Relaxed structures from a DFT study of Mg on Si's site next to a vacancy of O in SiO2 (P3221)

They can include metastable forms, forms that only their symmetry keeps from distorting, and reference structures, such as a clean host or a free molecule. Many lattices were held, and may come from another functional. Learned potentials proposed many of the starting structures, and made any amorphous part.

A supercell with the defect (1 Mg, 95 O and 47 Si atoms, charge -1, net moment 1 μB), relaxed in HSE06:
143
Lattice="-12.2981 4.2602 0 -2.4596 -12.7805 0 7.3788 4.2602 10.8321" pbc="T T T"
Si -13.472 -6.291 0.005
Si -3.639 -6.258 0.01
Si -8.55 -6.248 0.006
Si -10.993 -2.019 0.007
Si -6.037 -2.002 0.015
Si -8.442 2.224 0.042
Mg -1.059 -1.798 0.114
O -11.546 2.414 0.437
O -4.611 -10.284 0.553
O -2.168 -6.038 0.616
O -9.542 -1.775 0.65
O -6.937 2.495 0.568
O -12.036 -5.992 0.675
O -7.098 -6.034 0.662
O -4.6 -1.782 0.672
O -12.011 -2.52 1.149
O -7.077 -2.5 1.147
O -2.183 -11.06 1.155
O -9.567 -6.741 1.154
O -4.637 -6.716 1.194
O -4.541 1.77 1.193
O -2.167 -2.687 1.295
O -9.248 1.686 1.332
Si -3.658 -10.8 1.748
Si -10.814 1.941 1.735
Si -11.015 -6.496 1.815
Si -6.102 -6.526 1.833
Si -1.168 -6.509 1.788
Si -8.519 -2.252 1.803
Si -3.589 -2.336 1.834
Si -6.015 1.998 1.795
O -1.69 -7.887 2.437
O -11.432 0.588 2.399
O -6.551 0.624 2.441
O -1.748 0.625 2.416
O -11.508 -7.879 2.464
O -6.602 -7.921 2.463
O -4.29 -3.654 2.476
O -9.038 -3.629 2.456
O -3.582 -9.655 2.893
O -1.087 -5.376 2.923
O -10.928 -5.368 2.966
O -6.086 -5.447 3.029
O -3.591 -1.181 3.002
O 1.455 -1.223 2.952
O -8.435 -1.127 2.954
O -6.007 3.114 2.966
Si -0.142 -4.214 3.524
Si -7.536 -8.534 3.629
Si -2.632 -8.544 3.567
Si -9.978 -4.242 3.613
Si -7.488 0.004 3.598
Si -2.651 -0.026 3.59
Si -9.977 4.216 3.592
Si -5.147 -4.292 3.655
O -1.065 -3.076 4.189
O 1.336 1.063 4.232
O -8.466 -7.398 4.293
O -3.55 -7.412 4.25
O -6.089 -3.189 4.348
O -10.896 -3.092 4.26
O -8.41 1.134 4.275
O -3.569 1.116 4.273
O -1.696 -9.202 4.704
O 0.736 -4.842 4.726
O -6.547 -0.635 4.745
O -1.673 -0.598 4.748
O -9.043 -4.887 4.754
O -4.173 -4.92 4.784
O -9.021 3.645 4.767
O -4.147 3.616 4.787
Si -8.536 -6.252 5.432
Si -3.625 -6.295 5.411
Si 1.299 -6.19 5.378
Si -6.102 -2.014 5.447
Si -1.157 -1.99 5.37
Si -3.631 2.233 5.43
Si 1.288 2.208 5.363
Si -8.522 2.262 5.417
O 0.286 -1.755 6.048
O -9.543 -1.577 5.973
O 2.754 2.448 5.978
O -7.078 -6.01 6.071
O -2.176 -6.037 6.06
O -4.649 -1.816 6.107
O -7.083 2.516 6.094
O -2.177 2.486 6.074
O 0.306 -6.7 6.545
O -2.166 -2.51 6.521
O 0.296 1.749 6.549
O -4.628 -6.82 6.562
O 2.75 -2.491 6.561
O -7.138 -2.43 6.605
O -4.635 1.75 6.603
O -7.084 6.073 6.607
Si -6.063 -6.51 7.221
Si -1.141 -6.492 7.214
Si -3.594 -2.289 7.231
Si -8.625 -2.174 7.163
Si 1.296 -2.239 7.206
Si -1.143 2.007 7.216
Si 3.731 2.051 7.202
Si -6.088 2.001 7.251
O 3.001 -7.796 7.646
O -1.637 -7.874 7.873
O -4.051 -3.661 7.933
O 0.79 -3.606 7.887
O -6.629 0.632 7.9
O -1.651 0.634 7.883
O 3.26 0.661 7.874
O -4.158 4.905 7.879
O 1.376 -1.1 8.345
O 3.704 3.209 8.309
O -5.941 -5.388 8.357
O -1.086 -5.356 8.358
O 3.757 -5.372 8.376
O -3.503 -1.142 8.366
O -6.007 3.126 8.413
O -1.043 3.137 8.359
Si 2.205 -8.408 8.933
Si -0.162 -4.226 9.035
Si -7.577 -0.012 9.042
Si -2.594 0.005 9.027
Si 2.316 0.022 9.014
Si -0.104 4.264 9.028
Si -5.008 -4.297 9.077
Si -5.065 4.273 9.059
O 1.22 -7.253 9.542
O -5.942 -3.141 9.688
O -1.112 -3.079 9.652
O 3.788 -3.143 9.708
O -3.547 1.134 9.665
O 1.375 1.141 9.677
O -1.052 5.383 9.688
O 5.67 3.884 10.011
O -4.08 -4.924 10.236
O 0.739 -4.813 10.237
O -6.638 -0.666 10.177
O -1.671 -0.594 10.206
O 3.242 -0.632 10.16
O -4.117 3.627 10.191
O 0.822 3.634 10.185
Si 1.284 -6.235 10.785
